Relaxed structures: amorphous Sb5Se75Te20

A learned potential made each cell by melting and quenching, and DFT then relaxed it at 0 K.

A cell of the glass, with its volume free (Sb4Se74Te20), relaxed in r2SCAN+rVV10:
98
Lattice="14.5719 0 0 0 14.5719 0 0 0 14.5719" pbc="T T T"
Se 8.258 1.485 0.289
Te 2.386 6.6 0.296
Te 3.869 3.717 0.564
Se 1.939 9.163 0.607
Se 14.3 12.993 0.661
Se 6.18 4.765 1.212
Se 9.57 5.141 1.215
Se 13.003 9.549 1.543
Se 5.784 7.004 1.625
Se 1.506 1.087 1.821
Se 9.765 7.44 1.962
Se 10.582 12.919 2.019
Te 13.013 1.285 2.067
Se 5.211 10.199 2.089
Sb 12.832 6.989 2.247
Se 6.284 13.594 2.206
Te 4.024 1.548 2.276
Te 7.68 11.244 2.353
Se 8.478 2.06 2.473
Sb 1.206 4.05 2.71
Se 13.178 3.697 2.826
Se 0.864 6.699 2.921
Te 11.15 10.031 3.29
Se 2.793 12.464 3.589
Se 0.754 11.308 3.729
Se 7.182 0.382 3.777
Te 4.529 6.964 3.962
Se 4.298 10.735 4.17
Se 13.084 0.07 4.32
Te 10.658 13.787 4.399
Se 7.874 5.541 4.615
Se 8.124 11.117 4.728
Se 5.577 4.838 4.759
Te 11.181 5.703 4.877
Se 12.29 8.442 4.944
Se 10.805 3.135 5.126
Se 2.005 3.877 5.197
Te 2.249 1.363 5.497
Se 14.349 12.084 5.719
Se 8.532 2.817 5.757
Te 8.097 7.49 6.324
Se 0.962 7.835 6.38
Se 8.835 0.71 6.839
Se 0.422 0.899 7.172
Se 2.987 6.948 7.272
Se 4.474 8.787 7.264
Se 5.672 12.422 7.428
Se 5.213 1.431 7.549
Se 11.568 6.141 7.485
Se 1.112 11.308 7.473
Te 10.863 10.248 7.681
Se 5.856 5.05 7.976
Se 0.086 9.263 8.024
Se 11.835 13.75 8.137
Se 11.911 3.895 8.177
Se 9.196 6.384 8.29
Se 4.294 3.368 8.538
Se 7.681 12.377 8.697
Te 8.357 9.877 8.776
Te 7.453 1.256 8.888
Se 4.074 13.103 8.943
Se 0.892 3.993 9.003
Se 1.302 1.69 9.252
Se 4.817 9.438 9.494
Se 11.928 11.695 9.464
Se 12.313 0.837 9.681
Se 13.377 4.327 10.018
Se 3.215 11.033 9.968
Se 6.528 5.847 10.119
Se 1.585 7.566 10.224
Se 10.322 1.836 10.53
Se 12.061 7.446 10.98
Se 5.222 1.161 11.252
Se 7.665 4.119 11.279
Se 2.607 5.648 11.251
Se 11.132 9.544 11.534
Se 14.554 13.088 11.526
Se 10.494 5.809 11.576
Se 9.165 0.226 11.77
Se 0.433 8.648 11.936
Se 6.879 11.054 11.984
Se 2.458 2.423 12.108
Se 5.918 3.15 12.466
Te 0.583 3.875 12.905
Se 4.043 6.594 12.866
Te 7.921 7.615 13.023
Se 2.164 9.937 13.008
Te 4.786 14.133 13.146
Te 13.531 11.571 13.245
Se 10.973 11.981 13.315
Se 6.985 12.878 13.43
Se 13.631 1.833 13.521
Se 6.163 9.39 13.535
Sb 1.047 0.103 13.596
Sb 11.275 4.602 13.896
Te 10.396 14.546 14.117
Se 13.126 6.299 14.248
Te 10.124 8.748 14.178

A cell of the glass, with its volume free (Sb6Se76Te20), relaxed in r2SCAN+rVV10:
102
Lattice="14.7792 0 0 0 14.7792 0 0 0 14.7792" pbc="T T T"
Se 5.524 3.56 0.039
Sb 5.982 6.102 0.229
Se 8.216 0.386 0.544
Se 14.777 7.5 0.478
Se 14.095 0.971 0.844
Se 2.211 6.967 1.118
Se 8.04 9.228 1.109
Se 11.787 6.05 1.186
Se 14.438 9.701 1.245
Se 8.515 11.507 1.24
Se 10.87 11.549 1.164
Se 8.354 5.214 1.262
Se 0.515 13.677 1.295
Se 2.232 11.039 1.403
Te 4.462 12.303 1.501
Sb 12.208 0.298 2.531
Te 13.258 4.207 2.475
Se 10.682 2.435 2.633
Se 4.998 6.25 2.682
Te 1.97 3.551 2.78
Se 4.129 2.182 2.935
Te 8.699 0.798 3.088
Se 11.328 10.695 3.306
Sb 6.024 3.99 3.468
Se 5.605 11.001 3.475
Se 14.573 13.087 3.459
Se 14.067 9.182 3.632
Se 1.15 7.886 4.175
Se 7.887 7.202 4.296
Se 2.967 9.436 4.266
Se 3.502 13.66 4.539
Se 13.287 1.528 4.609
Se 5.841 13.055 4.608
Se 13.054 5.546 4.654
Se 10.149 7.636 4.745
Se 11.27 12.427 4.877
Se 0.347 0.006 5.016
Se 1.526 4.075 5.275
Se 8.959 12.624 5.382
Se 10.912 5.533 5.57
Se 9.791 1.867 5.775
Se 3.202 5.625 5.833
Sb 3.781 1.169 5.892
Se 5.178 4.351 5.951
Se 8.457 10.464 6.145
Se 14.645 11.037 6.157
Se 6.349 0.63 6.434
Se 7.705 2.645 6.492
Se 3.864 9.27 6.461
Te 6.823 7.634 6.604
Te 12.843 9.339 6.761
Se 3.773 11.377 7.536
Se 8.174 5.761 7.731
Se 12.025 14.176 7.743
Se 9.941 0.422 7.772
Se 13.215 3.949 7.776
Se 14.246 7.549 7.811
Se 0.123 12.415 8.041
Te 0.141 2.029 8.083
Se 3.226 14.7 8.175
Se 9.468 10.307 8.276
Se 3.901 1.962 9.13
Se 2.112 5.109 9.24
Se 13.37 0.522 9.357
Te 2.044 11.285 9.406
Te 7.01 12.989 9.549
Te 6.438 1.638 9.632
Se 4.433 7.947 9.744
Se 7.563 10.46 9.661
Se 12.524 4.297 9.972
Te 8.66 6.912 9.998
Se 10.232 3.623 10.193
Te 14.595 8.603 10.222
Te 12.397 11.885 10.602
Te 9.903 1.152 10.71
Te 4.703 5.668 10.788
Se 12.238 7.823 10.988
Te 0.685 5.604 11.143
Te 4.641 10.141 11.129
Se 4.202 13.657 11.377
Se 7.246 5.403 11.5
Se 7.939 13.389 11.907
Se 6.225 2.148 12.089
Se 14.429 12.231 12.066
Se 0.409 3.158 12.389
Se 10.756 11.275 12.44
Se 2.337 14.394 12.736
Se 14.738 10.011 12.908
Se 9.536 7.59 12.963
Se 11.058 1.51 13.06
Sb 5.922 14.53 13.136
Sb 11.883 9.049 13.231
Te 2.936 10.228 13.487
Se 7.737 8.978 13.553
Te 11.393 4.989 13.713
Se 3.117 6.397 13.795
Te 3.032 3.527 14.052
Se 14.151 4.242 14.125
Se 5.32 11.179 14.115
Se 9.137 3.774 14.397
Se 10.302 14.56 14.395
Se 3.098 0.806 14.587

A cell of the glass, with its volume free (Sb4Se74Te20), relaxed in r2SCAN+rVV10:
98
Lattice="14.6569 0 0 0 14.6569 0 0 0 14.6569" pbc="T T T"
Te 5.284 3.009 0.027
Se 12.452 8.421 0.073
Te 0.777 6.971 0.329
Se 6.346 13.04 0.35
Sb 1.515 0.394 0.519
Se 11.874 5.045 0.814
Se 11.051 0.108 1.032
Se 14.529 2.328 1.317
Se 7.724 7.079 1.57
Se 3.786 0.989 1.802
Se 1.965 8.58 1.88
Te 6.437 10.961 1.954
Se 3.955 11.541 2.008
Te 10.201 3.609 2.081
Se 4.815 5.553 2.082
Se 9.735 9.822 2.051
Se 0.683 13.13 2.219
Se 2.74 4.502 2.472
Se 11.335 11.466 2.616
Se 10.223 13.527 2.866
Se 13.19 1.508 3.032
Se 6.908 0.33 3.328
Se 3.265 2.48 3.54
Se 12.564 7.277 3.486
Te 8.83 5.688 3.605
Sb 5.048 7.725 3.574
Se 1.98 13.437 4.152
Te 1.331 7.491 4.278
Se 8.381 1.817 4.41
Se 13.137 5.124 4.486
Se 7.347 3.961 4.819
Se 5.2 14.383 4.82
Se 14.552 1.977 4.921
Se 1.535 10.153 4.88
Se 6.998 7.139 5.181
Te 8.689 10.095 5.158
Se 12.325 8.762 5.254
Se 3.476 6.858 5.466
Se 12.04 12.641 5.728
Te 0.35 14.323 5.889
Se 9.688 12.319 6.086
Se 5.105 10.338 6.176
Se 10.251 8.419 6.297
Te 11.226 2.998 6.443
Te 14.511 5.785 6.526
Sb 6.206 12.759 6.646
Te 2.362 3.739 6.712
Se 2.81 10.281 6.79
Se 4.848 2.811 6.976
Te 7.505 1.225 7.566
Te 10.228 0.871 7.932
Se 11.152 5.188 7.887
Se 13.612 2.545 8.002
Se 4.283 13.734 8.136
Se 8.862 5.521 8.193
Te 12.452 12.74 8.264
Se 4.769 6.216 8.631
Se 0.218 12.017 8.632
Se 1.582 2.664 8.834
Se 14.102 8.339 8.756
Se 5.297 4.03 8.988
Se 2.314 6.378 9.122
Se 8.399 10.329 9.102
Se 11.809 8.004 9.355
Se 3.859 11.935 9.585
Se 6.69 8.919 9.78
Se 7.676 12.459 9.808
Se 6.989 1.259 10.137
Se 12.708 2.782 10.12
Se 0.119 10.151 10.063
Se 1.895 4.617 10.495
Te 8.249 5.058 10.653
Te 9.907 13.621 10.759
Se 12.61 0.531 10.9
Se 8.747 2.602 10.974
Se 11.358 11.602 11.281
Se 11.996 7.764 11.677
Te 3.212 0.947 11.799
Te 5.108 12.5 11.766
Se 7.244 8.171 11.963
Se 13.048 5.664 12.108
Te 3.431 8.171 12.059
Se 1.931 2.645 13.039
Se 5.559 1.09 13.122
Se 13.079 0.981 13.21
Se 11.538 4.273 13.184
Se 6.166 5.015 13.225
Se 2.987 12.751 13.218
Se 5.462 9.063 13.295
Se 2.673 6.179 13.442
Se 14.015 13.502 13.551
Se 8.26 13.34 13.659
Sb 11.8 12.001 13.883
Se 13.763 10.322 14.028
Te 8.385 5.761 14.179
Se 10.28 9.288 14.418
Se 9.099 0.705 14.511
Se 3.097 10.72 14.627

A cell of the glass, with its volume free (Sb6Se76Te20), relaxed in r2SCAN+rVV10:
102
Lattice="14.901 0 0 0 14.901 0 0 0 14.901" pbc="T T T"
Se 14.326 2.941 0.119
Sb 11.833 9.14 0.241
Se 7.9 14.609 0.183
Sb 11.773 3.485 0.355
Se 5.557 8.137 0.512
Te 10.144 11.42 0.468
Se 3.412 1.037 0.738
Te 4.59 11.817 1.02
Sb 1.135 12.629 1.012
Se 13.416 12.851 1.038
Se 11.115 1.059 1.188
Se 5.434 1.886 1.651
Se 7.434 8.623 1.788
Se 4.82 4.147 1.86
Se 13.636 6.291 1.888
Te 1.987 8.46 2.625
Se 13.668 9.956 2.584
Te 1.788 0.673 2.675
Se 10.477 8.339 2.706
Se 12.51 4.203 2.842
Te 8.942 5.519 2.88
Se 5.114 13.512 2.864
Se 8.311 2.882 3.005
Se 1.645 3.292 3.199
Se 4.015 9.873 3.186
Se 3.011 6.298 3.381
Sb 13.06 12.703 3.638
Te 11.436 1.507 3.67
Te 12.754 7.856 3.703
Se 8.261 11.59 3.792
Se 6.981 6.507 3.864
Se 13.683 0.399 4.211
Se 0.58 11.899 4.379
Se 9.676 13.363 4.438
Se 6.149 12.228 4.536
Se 0.043 3.511 4.833
Se 7.566 2.805 5.205
Se 5.263 3.221 5.264
Se 10.395 5.425 5.262
Se 4.423 1.003 5.403
Se 2.728 6.393 5.778
Se 3.569 10.012 5.791
Te 1.32 13.664 6.106
Se 0.073 9.346 6.449
Se 11.046 9.094 6.497
Se 12.085 11.262 6.456
Se 5.378 8.975 6.646
Se 8.943 6.41 6.725
Se 4.798 6.537 6.668
Se 10.287 12.819 6.658
Se 1.189 2.699 6.829
Se 13.94 13.98 7.229
Se 11.893 1.799 7.368
Se 12.27 4.129 7.431
Se 14.164 7.402 7.399
Te 5.032 0.351 7.774
Se 8.405 0.375 7.831
Se 7.919 4.604 7.909
Se 1.021 4.527 8.225
Te 1.707 10.37 8.251
Se 12.143 8.201 8.359
Te 6.543 12.074 8.47
Te 2.447 0.568 8.965
Se 10.24 1.356 8.972
Se 2.485 8.136 9.204
Se 13.901 12.701 9.204
Se 13.746 4.357 9.261
Se 7.936 10.037 9.334
Se 4.692 3.754 9.406
Se 10.156 10.744 9.418
Se 5.833 7.194 10.115
Te 7.685 13.899 10.143
Se 9.526 7.209 10.345
Sb 7.68 5.388 10.384
Se 4.048 5.699 10.606
Se 14.748 14.284 10.735
Se 5.436 2.305 11.067
Te 11.084 4.652 11.362
Te 3.366 0.834 11.549
Te 2.369 8.642 11.726
Se 3.711 12.249 11.686
Se 11.141 13.848 11.657
Se 4.494 9.99 11.942
Te 10.428 11.282 12.015
Se 8.971 1.829 12.149
Se 0.188 5.062 12.116
Sb 1.153 11.88 12.33
Se 7.133 12.123 12.314
Se 11.339 2.208 12.392
Te 8.623 8.468 12.535
Se 12.551 10.093 12.477
Se 14.669 2.805 12.731
Se 13.206 13.996 12.663
Te 12.85 6.097 12.891
Te 5.804 13.635 13.821
Se 1.243 14.091 13.756
Se 6.135 6.298 14.01
Se 7.801 1.875 14.176
Se 10.094 7.305 14.223
Se 1.289 10.396 14.497
Se 4.344 4.9 14.605
Se 7.907 10.283 14.877

A cell of the glass, with its volume free (Sb4Se74Te20), relaxed in r2SCAN+rVV10:
98
Lattice="14.6615 0 0 0 14.6615 0 0 0 14.6615" pbc="T T T"
Se 2.478 2.366 0.395
Se 13.758 4.481 0.435
Te 7.538 8.8 0.461
Se 12.73 1.52 0.989
Se 6.721 6.511 1.078
Se 14.528 7.93 1.426
Se 12.809 11.397 1.602
Se 10.48 1.16 1.683
Se 4.668 11.255 1.654
Te 1.212 4.1 1.772
Te 12.226 8.922 1.878
Se 13.795 14.343 1.943
Se 6.526 3.3 2.213
Se 5.058 0.333 2.313
Se 6.478 9.993 2.571
Se 11.415 5.812 2.678
Te 7.419 1.142 3.227
Se 1.749 0.947 3.258
Se 3.133 7.408 3.333
Se 4.856 12.915 3.368
Se 9.242 6.378 3.493
Se 2.523 9.667 3.559
Se 9.214 8.712 3.695
Te 10.095 2.627 3.76
Se 10.41 12.396 4.064
Sb 1.922 13.141 4.125
Se 13.058 0.251 4.173
Se 3.268 2.334 4.43
Te 5.416 7.375 4.5
Te 12.911 5.193 4.659
Se 14.075 7.44 4.992
Te 11.963 10.908 5.386
Se 14.027 13.202 5.383
Se 1.257 10.119 5.542
Se 9.186 13.796 5.535
Se 1.73 3.61 5.709
Se 10.2 8.962 5.836
Se 10.449 1.09 5.853
Se 6.839 4.264 6.039
Se 4.845 5.392 6.125
Se 4.886 10.258 6.208
Se 2.62 13.704 6.571
Te 5.045 14.436 6.658
Se 8.072 10.929 7.133
Se 2.929 9.438 7.151
Se 7.69 7.677 7.543
Sb 14.467 7.931 7.548
Se 0.116 1.047 7.733
Se 8.183 5.429 7.725
Se 1.932 2.563 7.786
Te 5.727 12.057 8.002
Se 14.499 5.477 8.406
Se 12.2 8.906 8.514
Se 9.638 11.533 8.686
Se 7.81 0.467 8.818
Se 10.355 3.128 8.756
Se 5.598 7.992 8.82
Se 0.535 11.591 8.794
Te 10.364 0.626 9.177
Te 2.192 6.098 9.19
Se 11.079 6.993 9.291
Se 13.469 1.517 9.63
Se 13.362 12.459 9.97
Se 5.13 4.275 10.157
Se 3.32 1.178 10.323
Se 7.526 13.428 10.439
Te 9.077 9.541 10.689
Sb 9.154 4.34 10.776
Se 3.596 9.845 10.936
Te 5.591 6.669 10.961
Se 3.338 13.613 11.102
Se 14.148 14.412 11.057
Se 6.869 3.027 11.152
Te 12.264 5.881 11.264
Se 0.003 8.515 11.36
Se 1.773 2.492 11.489
Te 1.256 10.911 11.488
Se 1.596 6.835 11.568
Se 11.179 10.379 11.845
Se 7.6 11.065 12.149
Se 8.761 7.404 12.574
Te 7.211 0.167 12.73
Se 10.073 2.897 12.759
Se 4.721 9.608 12.984
Se 3.164 3.494 13.09
Te 11.114 7.116 13.513
Te 4.195 13.634 13.507
Se 10.956 13.643 13.528
Te 13.01 12.128 13.777
Sb 9.54 11.525 13.9
Se 14.267 6.612 14.162
Se 1.481 10.67 14.203
Se 8.881 4.244 14.256
Se 4.822 6.094 14.297
Se 3.606 8.094 14.447
Se 6.766 3.101 14.534
Se 1.944 12.945 14.624
Se 7.499 13.165 14.647

A cell of the glass, with its volume free (Sb6Se76Te20), relaxed in r2SCAN+rVV10:
102
Lattice="14.8228 0 0 0 14.8228 0 0 0 14.8228" pbc="T T T"
Se 7.511 3.17 0.134
Te 5.173 4.427 0.063
Te 5.539 11.467 0.546
Se 2.823 1.65 0.604
Se 11.276 9.402 0.785
Se 12.736 13.34 1.044
Te 1.089 3.612 1.125
Te 5.99 6.908 1.086
Se 5.702 13.9 1.222
Se 3.007 11.079 1.303
Se 9.661 11.983 1.353
Se 14.644 14.646 1.618
Se 11.927 3.571 1.746
Se 1.032 7.813 1.806
Te 13.973 6.139 1.887
Te 8.525 14.286 1.972
Se 8.319 2.839 2.33
Te 14.76 9.993 2.675
Se 9.944 4.487 2.768
Se 6.297 10.267 2.796
Sb 3.847 9.494 3.186
Se 10.976 14.79 3.223
Te 2.989 14.429 3.311
Se 13.519 3.116 3.429
Se 4.72 3.615 3.446
Se 11.253 7.819 3.498
Sb 13.804 0.378 4.039
Se 7.517 6.015 4.025
Se 3.961 5.761 4.077
Se 7.233 13.651 4.178
Se 14.261 12.376 4.41
Se 9.822 9.332 4.593
Se 1.449 1.132 4.658
Te 10.177 1.49 5.069
Se 12.287 11.387 5.142
Se 4.047 13.006 5.128
Se 14.039 6.205 5.213
Se 2.971 10.922 5.216
Se 2.036 5.339 5.32
Se 5.053 2.317 5.373
Se 11.738 6.433 5.426
Se 8.925 12.808 5.514
Te 8.244 7.521 5.745
Te 0.179 8.631 5.736
Se 6.504 9.508 5.947
Se 7.199 2.86 6.197
Se 12.839 2.237 6.775
Se 13.069 9.84 6.773
Se 9.763 14.549 6.903
Se 3.378 8.197 7.279
Te 3.501 5.563 7.69
Se 5.36 14.314 7.837
Se 0.11 2.748 7.911
Se 5.343 9.173 7.998
Se 6.285 5.994 8.172
Se 3.565 0.929 8.273
Se 6.775 3.682 8.333
Se 1.664 11.182 8.295
Te 8.554 11.106 8.414
Se 0.721 13.306 8.361
Se 11.453 2.066 8.727
Sb 13.877 4.979 8.676
Se 10.459 7.838 8.968
Se 1.191 6.389 9.073
Se 7.096 0.257 9.259
Se 8.491 8.941 9.712
Se 2.197 14.524 9.738
Se 12.464 0.328 9.903
Se 12.57 10.602 10.177
Se 9.512 12.758 10.233
Te 9.475 4.987 10.297
Se 4.384 4.586 10.374
Se 12.124 8.332 10.565
Te 1.175 10.111 10.581
Sb 14.432 1.704 11.047
Se 9.072 2.534 11.15
Se 13.493 4.16 11.138
Se 2.483 3.358 11.18
Te 3.79 9.827 11.273
Se 6.348 14.718 11.432
Se 4.006 6.551 11.639
Se 10.813 11.406 11.597
Se 6.544 12.376 11.685
Sb 1.496 5.647 12.041
Se 14.558 13.255 12.184
Se 4.283 12.112 12.439
Se 10.66 5.69 12.452
Se 6.663 8.731 12.475
Se 2.577 0.522 13.389
Te 10.18 2.528 13.446
Se 14.434 8.252 13.436
Sb 12.197 14.042 13.354
Te 13.248 1.807 13.714
Se 9.468 0.14 13.752
Te 8.859 8.94 13.844
Se 1.452 13.288 13.77
Se 9.053 6.343 14.041
Se 8.455 11.964 14.125
Se 13.221 6.453 14.161
Se 4.966 8.438 14.188
Se 2.379 5.397 14.627
Te 13.389 10.395 14.769
